Relaxed structures: Pnma Pt3Ge2(001) on I41/amd CaCrO4(100)

1 cell of Pt3Ge2(001) on 2 of CaCrO4(100), with [010] along [010]; the film is strained by +1.9% and −4.6% in the plane and +2.6% along its normal. The learned potential PET-MAD placed the film on the substrate, for up to three pairs of terminations. DFT then relaxed up to 6 Å on each side of the interface, with the rest of the substrate held and the rest of the film rigid, and the same atoms of each slab alone.

The interface (20 Ca, 20 Cr, 32 Ge, 80 O and 48 Pt atoms), relaxed in r2SCAN+rVV10:
200
Lattice="0 7.2173 0 -12.5123 0 0 0 0 46.08" pbc="T T F"
O -9.941 3.602 6.616
O -3.684 3.602 6.616
O -10.39 7.202 6.615
O -4.134 7.202 6.615
O -8.338 1.289 7.79
O -2.082 1.289 7.79
O -11.992 2.297 7.793
O -5.735 2.297 7.793
Cr -10.974 3.598 7.846
Cr -4.718 3.598 7.846
O -11.995 4.896 7.803
O -5.739 4.896 7.803
O -8.335 5.907 7.806
O -2.079 5.907 7.806
Cr -9.357 7.206 7.845
Cr -3.1 7.206 7.845
Ca -7.874 3.598 7.965
Ca -1.618 3.598 7.965
Ca -12.459 7.207 7.965
Ca -6.203 7.207 7.965
O -10.006 3.594 9.185
O -3.75 3.594 9.185
O -10.325 7.212 9.185
O -4.069 7.212 9.185
O -6.808 0.003 10.194
O -0.552 0.003 10.194
O -7.263 3.6 10.194
O -1.007 3.6 10.194
O -8.81 1.297 11.497
O -2.554 1.297 11.497
O -11.522 2.306 11.504
O -5.266 2.306 11.504
Ca -9.397 3.607 11.473
Cr -6.262 3.605 11.494
Ca -3.14 3.607 11.473
Cr -0.006 3.605 11.494
O -11.525 4.906 11.494
O -5.269 4.906 11.494
O -8.805 5.914 11.493
O -2.548 5.914 11.493
Ca -10.934 7.215 11.471
Cr -7.812 7.216 11.493
Ca -4.678 7.215 11.471
Cr -1.556 7.216 11.493
O -6.811 0 12.787
O -0.554 0 12.787
O -7.266 3.609 12.787
O -1.01 3.609 12.787
O -10.394 0 13.777
O -4.138 0 13.777
O -9.939 3.609 13.777
O -3.683 3.609 13.777
Cr -9.384 0 15.086
Ca -6.256 0 15.086
Cr -3.128 0 15.086
Ca 0 0 15.086
O -8.375 1.309 15.086
O -2.119 1.309 15.086
O -11.958 2.299 15.086
O -5.702 2.299 15.086
Cr -10.948 3.609 15.086
Ca -7.82 3.609 15.086
Cr -4.692 3.609 15.086
Ca -1.564 3.609 15.086
O -11.958 4.918 15.086
O -5.702 4.918 15.086
O -8.375 5.908 15.086
O -2.119 5.908 15.086
O -10.394 0 16.396
O -4.138 0 16.396
O -9.939 3.609 16.396
O -3.683 3.609 16.396
O -6.811 0 17.386
O -0.554 0 17.386
O -7.266 3.609 17.386
O -1.01 3.609 17.386
Cr -7.815 0.006 18.678
Ca -4.678 0.007 18.682
Cr -1.558 0 18.681
O -8.815 1.304 18.687
O -2.557 1.3 18.683
O -11.519 2.295 18.652
O -5.259 2.322 18.71
Ca -9.399 3.61 18.666
Cr -6.26 3.622 18.678
Ca -3.128 3.612 18.688
Cr -0.004 3.594 18.678
O -11.517 4.897 18.695
O -5.26 4.92 18.678
O -8.816 5.923 18.7
O -2.555 5.917 18.681
Ca -10.948 7.209 18.68
O -6.801 0.021 19.977
O -7.278 3.637 19.974
O -1.003 3.571 19.984
O -0.554 7.215 19.986
O -10.41 0.023 21.016
O -4.081 0.017 20.997
O -10.049 3.459 20.97
O -3.658 3.774 21.032
Ca -7.985 3.461 22.12
Ca -0.006 0.02 22.232
Ca -6.187 0.155 22.17
Ca -1.552 3.66 22.24
O -12.003 4.923 22.223
O -8.345 5.836 22.185
Cr -3.097 0.067 22.323
O -2.053 1.344 22.288
O -5.764 2.411 22.263
Cr -11.004 3.616 22.308
Cr -4.646 3.618 22.328
Cr -9.363 7.121 22.272
O -8.363 1.212 22.396
O -12.012 2.322 22.522
O -2.107 5.963 22.461
O -5.663 5.053 22.585
O -9.946 3.766 23.543
O -4.136 0.192 23.585
O -3.514 3.438 23.67
O -10.411 6.998 23.656
Ge -6.538 5.089 24.246
Pt -6.584 2.999 25.41
Ge -9.811 6.844 25.435
Ge -3.99 3.11 25.461
Pt -8.876 4.479 25.532
Ge -0.695 5.068 25.531
Pt -4.864 0.846 25.676
Pt -7.281 6.829 25.676
Pt -8.843 1.787 25.93
Pt -4.989 5.282 26.1
Pt -11.169 5.433 26.938
Pt -2.577 4.504 27.117
Pt -11.219 0.91 27.235
Pt -2.564 1.816 27.204
Ge -6.674 1.404 27.329
Ge -10.207 3.192 27.316
Pt -0.207 3.184 27.255
Ge -7.156 4.746 27.279
Pt -1.016 6.737 27.432
Ge -3.549 6.812 27.385
Pt -7.285 6.745 28.893
Ge -0.626 1.462 29.015
Ge -3.801 3.167 29.025
Ge -10.05 6.79 29.009
Pt -4.899 0.987 29.136
Pt -8.922 1.764 29.128
Pt -8.988 4.569 29.084
Ge -0.626 4.831 29.056
Pt -4.862 5.389 29.052
Pt -6.563 3.183 29.196
Pt -1.048 6.765 30.596
Pt -11.179 0.944 30.837
Ge -6.951 1.143 30.833
Pt -2.64 1.753 30.82
Ge -10.091 3.158 30.835
Pt -2.644 4.542 30.815
Ge -6.969 5.135 30.833
Pt -11.181 5.383 30.843
Ge -3.716 6.761 30.801
Pt -0.259 3.152 31.013
Pt -6.514 3.151 32.401
Pt -4.923 0.943 32.575
Ge -0.696 1.143 32.579
Pt -8.897 1.754 32.587
Ge -3.834 3.157 32.577
Pt -8.899 4.543 32.594
Ge -0.713 5.135 32.58
Pt -4.925 5.383 32.565
Ge -9.972 6.761 32.61
Pt -7.303 6.766 32.823
Pt -0.288 3.135 34.219
Ge -10.102 3.147 34.328
Pt -2.669 4.552 34.312
Pt -11.203 5.36 34.288
Pt -11.173 0.939 34.368
Ge -6.89 1.488 34.382
Pt -2.695 1.756 34.395
Ge -6.869 4.822 34.371
Ge -3.791 6.765 34.375
Pt -1.075 6.77 34.487
Pt -7.308 6.752 35.966
Ge -0.669 1.447 36.136
Ge -3.926 3.157 36.131
Pt -8.89 4.509 36.092
Ge -0.663 4.846 36.064
Ge -9.897 6.762 36.059
Pt -6.517 3.17 36.196
Pt -4.946 5.404 36.168
Pt -4.936 0.932 36.347
Pt -8.88 1.769 36.296
Pt -11.225 5.4 37.581
Pt -11.226 0.965 37.72
Ge -10.266 3.22 37.714
Pt -2.602 4.5 37.661
Ge -3.541 6.7 37.749
Ge -6.946 1.198 37.822
Pt -2.592 1.743 37.803
Pt -1.033 6.695 37.853
Pt -0.275 3.228 37.999
Ge -0.611 1.27 39.456

The strained slab of Pnma Pt3Ge2(001) alone (32 Ge and 48 Pt atoms), relaxed in r2SCAN+rVV10:
80
Lattice="0 7.2173 0 -12.5123 0 0 0 0 28.8" pbc="T T F"
Ge -6.851 5.066 6.608
Pt -6.529 3.124 8.16
Ge -3.958 3.106 8.33
Pt -8.823 4.558 8.315
Ge -0.69 5.109 8.288
Pt -4.939 5.365 8.328
Pt -8.822 1.824 8.42
Ge -9.771 6.831 8.367
Pt -7.242 6.795 8.364
Pt -4.954 0.906 8.464
Pt -11.179 5.386 9.813
Ge -10.201 3.151 9.912
Pt -0.254 3.158 9.941
Pt -2.625 4.547 9.9
Pt -11.179 0.908 10.024
Ge -6.887 1.479 10.041
Pt -2.618 1.815 10.036
Ge -6.862 4.855 9.987
Ge -3.587 6.783 9.966
Pt -1.019 6.764 10.165
Pt -7.292 6.768 11.645
Ge -0.61 1.488 11.744
Pt -8.94 4.55 11.672
Ge -0.596 4.842 11.739
Pt -4.885 5.377 11.706
Pt -4.901 0.935 11.754
Pt -8.925 1.791 11.779
Ge -3.85 3.159 11.778
Ge -9.994 6.771 11.76
Pt -6.548 3.166 11.939
Pt -1.038 6.784 13.291
Pt -11.169 0.964 13.532
Ge -6.941 1.162 13.529
Pt -2.63 1.773 13.515
Ge -10.082 3.178 13.53
Pt -2.635 4.561 13.511
Ge -6.959 5.154 13.528
Pt -11.171 5.403 13.539
Ge -3.707 6.78 13.496
Pt -0.249 3.172 13.708
Pt -6.505 3.171 15.096
Pt -4.913 0.962 15.27
Ge -0.686 1.162 15.274
Pt -8.888 1.773 15.283
Ge -3.825 3.176 15.272
Pt -8.89 4.562 15.289
Ge -0.704 5.154 15.275
Pt -4.915 5.402 15.26
Ge -9.962 6.78 15.305
Pt -7.293 6.785 15.518
Pt -0.278 3.154 16.914
Ge -10.092 3.167 17.024
Pt -2.66 4.572 17.007
Pt -11.193 5.379 16.983
Pt -11.164 0.958 17.063
Ge -6.88 1.507 17.078
Pt -2.685 1.775 17.091
Ge -6.86 4.842 17.066
Ge -3.782 6.784 17.07
Pt -1.066 6.79 17.183
Pt -7.298 6.771 18.662
Ge -0.66 1.467 18.831
Ge -3.916 3.176 18.827
Pt -8.881 4.529 18.787
Ge -0.654 4.865 18.759
Ge -9.888 6.782 18.755
Pt -6.507 3.19 18.891
Pt -4.936 5.424 18.863
Pt -4.926 0.952 19.042
Pt -8.87 1.788 18.991
Pt -11.215 5.42 20.276
Pt -11.216 0.984 20.415
Ge -10.256 3.239 20.409
Pt -2.592 4.519 20.356
Ge -3.531 6.72 20.444
Ge -6.936 1.217 20.518
Pt -2.583 1.762 20.499
Pt -1.024 6.715 20.548
Pt -0.265 3.247 20.694
Ge -0.601 1.289 22.152

The interface (20 Ca, 20 Cr, 32 Ge, 80 O and 48 Pt atoms), relaxed in r2SCAN+rVV10:
200
Lattice="0 7.2173 0 -12.5123 0 0 0 0 48" pbc="T T F"
O -9.941 3.602 7.007
O -3.684 3.602 7.007
O -10.39 7.202 7.006
O -4.134 7.202 7.006
O -8.338 1.289 8.181
O -2.082 1.289 8.181
O -11.992 2.297 8.184
O -5.735 2.297 8.184
Cr -10.974 3.598 8.237
Cr -4.718 3.598 8.237
O -11.995 4.896 8.194
O -5.739 4.896 8.194
O -8.335 5.907 8.197
O -2.079 5.907 8.197
Cr -9.357 7.206 8.236
Cr -3.1 7.206 8.236
Ca -7.874 3.598 8.357
Ca -1.618 3.598 8.357
Ca -12.459 7.207 8.356
Ca -6.203 7.207 8.356
O -10.006 3.594 9.576
O -3.75 3.594 9.576
O -10.325 7.212 9.576
O -4.069 7.212 9.576
O -6.808 0.003 10.585
O -0.552 0.003 10.585
O -7.263 3.6 10.585
O -1.007 3.6 10.585
O -8.81 1.297 11.888
O -2.554 1.297 11.888
O -11.522 2.306 11.895
O -5.266 2.306 11.895
Ca -9.397 3.607 11.864
Cr -6.262 3.605 11.885
Ca -3.14 3.607 11.864
Cr -0.006 3.605 11.885
O -11.525 4.906 11.885
O -5.269 4.906 11.885
O -8.805 5.914 11.884
O -2.548 5.914 11.884
Ca -10.934 7.215 11.862
Cr -7.812 7.216 11.884
Ca -4.678 7.215 11.862
Cr -1.556 7.216 11.884
O -6.811 0 13.178
O -0.554 0 13.178
O -7.266 3.609 13.178
O -1.01 3.609 13.178
O -10.394 0 14.168
O -4.138 0 14.168
O -9.939 3.609 14.168
O -3.683 3.609 14.168
Cr -9.384 0 15.477
Ca -6.256 0 15.477
Cr -3.128 0 15.477
Ca 0 0 15.477
O -8.375 1.309 15.477
O -2.119 1.309 15.477
O -11.958 2.299 15.477
O -5.702 2.299 15.477
Cr -10.948 3.609 15.477
Ca -7.82 3.609 15.477
Cr -4.692 3.609 15.477
Ca -1.564 3.609 15.477
O -11.958 4.918 15.477
O -5.702 4.918 15.477
O -8.375 5.908 15.477
O -2.119 5.908 15.477
O -10.394 0 16.787
O -4.138 0 16.787
O -9.939 3.609 16.787
O -3.683 3.609 16.787
O -6.811 0 17.776
O -0.554 0 17.776
O -7.266 3.609 17.776
O -1.01 3.609 17.776
Ca -10.935 0.006 19.086
Cr -7.815 0.005 19.069
Ca -4.686 0 19.052
Cr -1.553 0.011 19.074
O -8.817 1.302 19.065
O -2.555 1.307 19.058
O -11.512 2.315 19.072
O -5.259 2.307 19.059
Ca -9.394 3.612 19.087
Cr -6.264 3.601 19.073
Ca -3.131 3.614 19.052
Cr -0.003 3.612 19.068
O -11.521 4.916 19.075
O -5.269 4.906 19.089
O -8.809 5.918 19.084
O -2.55 5.925 19.093
O -6.802 0.02 20.368
O -0.547 0.035 20.382
O -7.266 3.577 20.384
O -1.014 3.606 20.368
O -4.083 0.073 21.34
O -3.729 3.558 21.345
O -10.319 0.017 21.411
O -9.998 3.645 21.414
Ca -12.418 0.019 22.617
Ca -6.265 0.033 22.578
Ca -7.898 3.635 22.621
Ca -1.538 3.611 22.581
Cr -4.745 3.655 22.625
O -5.772 4.939 22.608
O -2.028 5.926 22.622
Cr -3.057 7.209 22.616
Cr -9.356 0.026 22.753
O -8.323 1.324 22.785
O -2.096 1.316 22.826
O -11.989 2.324 22.77
Cr -10.96 3.623 22.756
O -11.987 4.922 22.822
O -8.334 5.943 22.802
O -5.707 2.336 22.866
O -3.605 3.844 23.942
O -4.186 7.064 23.942
O -10.388 0.033 23.985
O -9.927 3.602 23.987
Ge -3.999 0.081 25.725
Ge -3.943 3.904 25.723
Pt -6.056 4.209 27.043
Pt -1.94 0.604 27.078
Pt -4.391 2.003 27.108
Pt -6.054 7.021 27.113
Ge -7.082 2.007 27.163
Pt -1.949 3.405 27.157
Ge -0.938 5.614 27.177
Pt -3.575 5.613 27.441
Ge -0.647 1.986 28.742
Ge -7.3 5.597 28.723
Pt -9.871 5.601 28.84
Pt -8.301 0.626 28.861
Pt -8.3 3.361 28.862
Pt -12.195 4.236 28.851
Pt -12.196 6.968 28.859
Ge -4.084 0.391 28.965
Pt -10.623 1.993 29.011
Ge -4.094 3.617 28.959
Pt -3.618 5.607 30.409
Ge -10.218 0.088 30.568
Pt -1.988 0.619 30.577
Ge -7.078 1.996 30.637
Pt -1.99 3.37 30.577
Ge -10.24 3.907 30.568
Pt -6.037 4.233 30.592
Ge -0.93 5.598 30.585
Pt -6.03 6.986 30.602
Pt -4.394 2.005 30.921
Pt -10.661 1.998 32.195
Ge -3.951 0.016 32.372
Pt -8.28 0.603 32.388
Ge -0.829 1.988 32.369
Pt -8.279 3.392 32.382
Ge -3.963 4.006 32.372
Pt -12.252 4.199 32.364
Ge -7.203 5.604 32.402
Pt -12.256 6.978 32.359
Pt -9.873 5.604 32.612
Pt -4.384 2.004 33.916
Ge -7.053 2.001 34.122
Pt -5.976 4.21 34.14
Pt -5.981 6.999 34.136
Ge -10.306 0.374 34.154
Pt -2.005 0.623 34.164
Pt -2.003 3.401 34.158
Ge -10.288 3.6 34.154
Ge -0.915 5.615 34.156
Pt -3.596 5.609 34.334
Pt -9.849 5.604 35.7
Ge -4.017 0.318 35.949
Pt -8.262 0.613 35.875
Ge -0.861 2.006 35.946
Pt -8.258 3.377 35.88
Pt -12.277 4.229 35.928
Ge -7.154 5.606 35.911
Pt -12.278 6.992 35.929
Ge -3.999 3.684 35.951
Pt -10.692 2 36.067
Pt -3.651 5.61 37.482
Ge -10.223 0.014 37.591
Ge -10.228 3.982 37.593
Pt -2.068 0.635 37.72
Ge -6.988 1.998 37.683
Pt -4.418 2 37.663
Pt -2.066 3.365 37.725
Pt -5.982 4.246 37.715
Ge -1.098 5.609 37.724
Pt -5.983 6.969 37.717
Pt -10.753 1.998 39.096
Pt -8.341 0.589 39.238
Pt -8.34 3.407 39.228
Pt -12.221 4.238 39.271
Pt -12.221 6.979 39.265
Ge -0.789 1.999 39.382
Ge -7.249 5.604 39.427
Pt -9.895 5.607 39.622
Ge -10.241 0.428 40.975
Ge -10.24 3.568 40.972

The strained slab of Pnma Pt3Ge2(001) alone (32 Ge and 48 Pt atoms), relaxed in r2SCAN+rVV10:
80
Lattice="0 7.2173 0 -12.5123 0 0 0 0 28.8" pbc="T T F"
Ge -4.069 4.175 6.652
Ge -4.073 7.073 6.652
Pt -4.279 2.015 7.948
Ge -7.023 2.017 8.327
Pt -5.96 4.188 8.325
Pt -5.964 7.061 8.323
Pt -2.03 0.643 8.394
Pt -2.03 3.389 8.39
Ge -1.031 5.626 8.441
Pt -3.571 5.626 8.703
Ge -0.566 2.015 9.855
Ge -7.267 5.624 9.909
Ge -4.091 0.43 10.041
Pt -8.258 0.65 10.024
Pt -8.259 3.379 10.028
Ge -4.081 3.603 10.04
Pt -12.166 4.263 10.011
Pt -9.837 5.623 9.988
Pt -12.166 6.983 10.019
Pt -10.578 2.015 10.175
Pt -3.568 5.626 11.617
Ge -10.181 0.099 11.716
Pt -1.945 0.653 11.677
Pt -1.946 3.375 11.681
Ge -10.194 3.932 11.717
Pt -5.993 4.246 11.742
Ge -0.919 5.618 11.749
Ge -7.041 2.015 11.795
Pt -5.992 7.006 11.751
Pt -4.329 2.019 11.973
Pt -10.646 2.013 13.333
Ge -3.936 0.031 13.51
Pt -8.264 0.618 13.526
Ge -0.813 2.003 13.507
Pt -8.263 3.408 13.521
Ge -3.948 4.022 13.51
Pt -12.236 4.215 13.503
Ge -7.187 5.62 13.54
Pt -12.24 6.994 13.498
Pt -9.858 5.619 13.751
Pt -4.369 2.02 15.055
Ge -10.29 0.39 15.293
Pt -1.99 0.639 15.303
Ge -7.037 2.016 15.26
Pt -1.988 3.417 15.296
Ge -10.272 3.615 15.293
Pt -5.961 4.226 15.279
Ge -0.9 5.631 15.294
Pt -5.965 7.014 15.275
Pt -3.58 5.625 15.472
Pt -9.834 5.62 16.838
Pt -8.246 0.629 17.013
Pt -8.242 3.393 17.019
Ge -7.138 5.621 17.049
Ge -4.002 0.334 17.088
Ge -0.845 2.021 17.084
Ge -3.983 3.699 17.09
Pt -12.261 4.245 17.067
Pt -12.262 7.007 17.067
Pt -10.676 2.015 17.205
Pt -3.635 5.625 18.62
Ge -10.207 0.03 18.73
Ge -10.212 3.998 18.732
Ge -6.973 2.013 18.822
Pt -4.402 2.015 18.801
Pt -2.052 0.65 18.859
Pt -2.05 3.38 18.863
Pt -5.967 4.261 18.853
Ge -1.083 5.624 18.863
Pt -5.968 6.984 18.856
Pt -10.738 2.014 20.234
Pt -8.325 0.605 20.376
Pt -8.324 3.422 20.367
Pt -12.205 4.253 20.409
Pt -12.205 6.994 20.404
Ge -0.774 2.015 20.52
Ge -7.233 5.62 20.565
Pt -9.879 5.623 20.76
Ge -10.225 0.443 22.113
Ge -10.225 3.583 22.11

The interface (20 Ca, 20 Cr, 32 Ge, 80 O and 48 Pt atoms), relaxed in r2SCAN+rVV10:
200
Lattice="0 7.2173 0 -12.5123 0 0 0 0 48" pbc="T T F"
O -9.941 3.602 7.011
O -3.684 3.602 7.011
O -10.39 7.202 7.01
O -4.134 7.202 7.01
O -8.338 1.289 8.184
O -2.082 1.289 8.184
O -11.992 2.297 8.188
O -5.735 2.297 8.188
Cr -10.974 3.598 8.241
Cr -4.718 3.598 8.241
O -11.995 4.896 8.198
O -5.739 4.896 8.198
O -8.335 5.907 8.201
O -2.079 5.907 8.201
Cr -9.357 7.206 8.24
Cr -3.1 7.206 8.24
Ca -7.874 3.598 8.36
Ca -1.618 3.598 8.36
Ca -12.459 7.207 8.36
Ca -6.203 7.207 8.36
O -10.006 3.594 9.58
O -3.75 3.594 9.58
O -10.325 7.212 9.58
O -4.069 7.212 9.58
O -6.808 0.003 10.589
O -0.552 0.003 10.589
O -7.263 3.6 10.589
O -1.007 3.6 10.589
O -8.81 1.297 11.892
O -2.554 1.297 11.892
O -11.522 2.306 11.899
O -5.266 2.306 11.899
Ca -9.397 3.607 11.868
Cr -6.262 3.605 11.889
Ca -3.14 3.607 11.868
Cr -0.006 3.605 11.889
O -11.525 4.906 11.889
O -5.269 4.906 11.889
O -8.805 5.914 11.888
O -2.548 5.914 11.888
Ca -10.934 7.215 11.866
Cr -7.812 7.216 11.888
Ca -4.678 7.215 11.866
Cr -1.556 7.216 11.888
O -6.811 0 13.182
O -0.554 0 13.182
O -7.266 3.609 13.182
O -1.01 3.609 13.182
O -10.394 0 14.172
O -4.138 0 14.172
O -9.939 3.609 14.172
O -3.683 3.609 14.172
Cr -9.384 0 15.481
Ca -6.256 0 15.481
Cr -3.128 0 15.481
Ca 0 0 15.481
O -8.375 1.309 15.481
O -2.119 1.309 15.481
O -11.958 2.299 15.481
O -5.702 2.299 15.481
Cr -10.948 3.609 15.481
Ca -7.82 3.609 15.481
Cr -4.692 3.609 15.481
Ca -1.564 3.609 15.481
O -11.958 4.918 15.481
O -5.702 4.918 15.481
O -8.375 5.908 15.481
O -2.119 5.908 15.481
O -10.394 0 16.791
O -4.138 0 16.791
O -9.939 3.609 16.791
O -3.683 3.609 16.791
O -6.811 0 17.78
O -0.554 0 17.78
O -7.266 3.609 17.78
O -1.01 3.609 17.78
Ca -10.945 0 19.057
Cr -7.812 0.013 19.077
Ca -4.683 0.002 19.091
Cr -1.562 0.001 19.072
O -8.816 1.308 19.058
O -2.563 1.299 19.072
O -11.52 2.307 19.067
O -5.258 2.312 19.073
Ca -9.391 3.614 19.057
Cr -6.262 3.608 19.073
Ca -3.141 3.608 19.09
Cr -0.011 3.602 19.078
O -11.528 4.907 19.093
O -5.269 4.913 19.084
O -8.808 5.925 19.097
O -2.556 5.915 19.082
O -6.81 0.042 20.387
O -0.551 0.012 20.372
O -7.275 3.598 20.372
O -1.018 3.582 20.386
O -10.347 0.081 21.348
O -9.991 3.564 21.346
O -3.758 3.621 21.415
O -4.077 7.204 21.418
Ca -6.18 0.005 22.627
Ca -0.027 0.032 22.585
Ca -7.814 3.609 22.582
Ca -1.66 3.622 22.622
Cr -11.021 3.652 22.619
O -12.052 4.932 22.614
O -8.304 5.919 22.615
Cr -9.333 7.202 22.631
Cr -3.117 0.017 22.761
O -2.088 1.316 22.768
O -11.98 2.327 22.834
O -5.756 2.316 22.788
Cr -4.722 3.613 22.756
O -5.743 4.914 22.804
O -2.09 5.936 22.835
O -8.374 1.306 22.871
O -9.898 3.81 23.948
O -10.477 7.008 23.942
O -4.15 0.045 23.991
O -3.69 3.604 23.988
Ge -10.112 3.6 25.732
Ge -10.16 6.975 25.729
Pt -12.206 3.069 27.024
Pt -12.197 0.27 27.098
Pt -9.775 1.671 27.119
Pt -8.087 3.866 27.137
Pt -8.078 6.686 27.063
Ge -7.055 1.668 27.162
Ge -0.687 5.277 27.167
Pt -10.593 5.278 27.458
Ge -0.942 1.686 28.722
Ge -6.807 5.293 28.718
Pt -3.509 1.68 28.834
Pt -1.936 3.915 28.832
Pt -1.937 6.661 28.825
Pt -5.834 0.314 28.866
Pt -5.832 3.044 28.871
Ge -10.055 0.051 28.964
Ge -10.065 3.286 28.971
Pt -4.257 5.289 28.969
Pt -10.537 5.283 30.428
Ge -3.844 3.393 30.546
Ge -3.835 7.18 30.543
Pt -12.165 0.304 30.587
Ge -7.076 1.675 30.625
Pt -12.167 3.052 30.59
Pt -8.12 3.896 30.581
Ge -0.729 5.289 30.596
Pt -8.115 6.667 30.573
Pt -9.76 1.669 30.933
Pt -4.282 5.29 32.15
Pt -5.874 0.279 32.374
Ge -0.813 1.684 32.389
Pt -5.878 3.067 32.37
Ge -10.203 3.66 32.388
Pt -1.903 3.909 32.398
Ge -6.95 5.287 32.356
Pt -1.901 6.687 32.391
Ge -10.185 6.886 32.388
Pt -3.493 1.678 32.567
Pt -9.748 1.677 33.955
Pt -12.131 0.279 34.142
Ge -7.068 1.682 34.131
Pt -12.133 3.068 34.148
Ge -3.947 3.66 34.134
Pt -8.159 3.908 34.12
Pt -8.157 6.686 34.129
Ge -3.929 6.885 34.133
Ge -0.693 5.286 34.164
Pt -10.537 5.291 34.377
Pt -3.485 1.671 35.673
Pt -5.912 0.291 35.906
Ge -0.805 1.67 35.903
Pt -5.913 3.061 35.906
Pt -1.896 3.895 35.896
Ge -7.027 5.287 35.938
Pt -1.892 6.662 35.904
Ge -10.103 3.362 35.96
Pt -4.323 5.283 36.047
Ge -10.095 7.207 35.967
Pt -10.51 5.282 37.495
Ge -3.86 0.048 37.579
Ge -3.854 3.301 37.578
Pt -12.097 0.309 37.675
Pt -9.75 1.679 37.684
Ge -7.186 1.676 37.723
Pt -12.101 3.037 37.675
Ge -0.564 5.282 37.677
Pt -8.181 3.92 37.753
Pt -8.182 6.649 37.754
Pt -4.344 5.284 39.104
Pt -1.942 3.872 39.212
Pt -1.941 6.695 39.202
Pt -5.816 0.307 39.279
Pt -5.815 3.046 39.272
Ge -0.844 1.673 39.392
Ge -6.891 5.286 39.405
Pt -3.493 1.675 39.607
Ge -3.811 3.709 40.974
Ge -3.809 6.857 40.971

The strained slab of Pnma Pt3Ge2(001) alone (32 Ge and 48 Pt atoms), relaxed in r2SCAN+rVV10:
80
Lattice="0 7.2173 0 -12.5123 0 0 0 0 28.8" pbc="T T F"
Ge -10.062 3.83 6.668
Ge -10.056 6.707 6.668
Pt -9.845 1.661 7.955
Pt -12.113 0.29 8.331
Pt -12.112 3.032 8.333
Ge -7.138 1.661 8.354
Pt -8.18 3.841 8.353
Ge -0.597 5.269 8.412
Pt -8.182 6.698 8.359
Pt -10.588 5.269 8.723
Ge -1.026 1.661 9.832
Ge -6.846 5.268 9.925
Ge -10.097 0.078 10.045
Pt -5.876 0.297 10.042
Pt -3.556 1.662 9.978
Pt -5.877 3.025 10.044
Ge -10.086 3.245 10.046
Pt -1.969 3.907 9.978
Pt -1.97 6.633 9.975
Pt -4.293 5.27 10.142
Pt -10.585 5.269 11.637
Pt -12.218 0.303 11.692
Pt -12.217 3.023 11.691
Ge -3.862 3.37 11.698
Pt -8.166 3.882 11.733
Pt -8.165 6.653 11.724
Ge -3.864 7.175 11.696
Ge -7.123 1.659 11.788
Ge -0.748 5.273 11.758
Pt -9.829 1.658 11.983
Pt -4.305 5.277 13.291
Pt -5.897 0.266 13.515
Ge -0.837 1.671 13.53
Pt -5.902 3.055 13.511
Ge -10.227 3.648 13.529
Pt -1.926 3.896 13.539
Ge -6.974 5.274 13.497
Pt -1.924 6.675 13.532
Ge -10.209 6.873 13.529
Pt -3.517 1.665 13.709
Pt -9.772 1.664 15.096
Pt -12.155 0.267 15.283
Ge -7.092 1.67 15.273
Pt -12.157 3.056 15.289
Ge -3.971 3.648 15.276
Pt -8.182 3.896 15.261
Ge -0.717 5.274 15.306
Pt -8.181 6.673 15.271
Ge -3.953 6.873 15.275
Pt -10.56 5.279 15.519
Pt -3.509 1.658 16.815
Pt -5.936 0.279 17.048
Ge -0.829 1.658 17.044
Pt -5.937 3.049 17.047
Pt -1.919 3.883 17.037
Pt -1.916 6.649 17.046
Ge -10.127 3.35 17.101
Ge -7.051 5.274 17.079
Ge -10.119 7.195 17.108
Pt -4.347 5.271 17.188
Pt -10.533 5.269 18.636
Ge -3.884 0.035 18.721
Ge -3.878 3.289 18.719
Pt -12.12 0.297 18.817
Pt -9.774 1.666 18.825
Pt -12.125 3.024 18.817
Ge -0.587 5.269 18.818
Ge -7.21 1.664 18.865
Pt -8.205 3.907 18.894
Pt -8.206 6.637 18.895
Pt -4.368 5.271 20.245
Pt -1.964 6.682 20.343
Pt -5.839 0.294 20.421
Pt -5.839 3.034 20.414
Pt -1.965 3.86 20.354
Ge -0.867 1.66 20.534
Ge -6.915 5.273 20.546
Pt -3.517 1.663 20.748
Ge -3.834 3.696 22.116
Ge -3.833 6.845 22.113
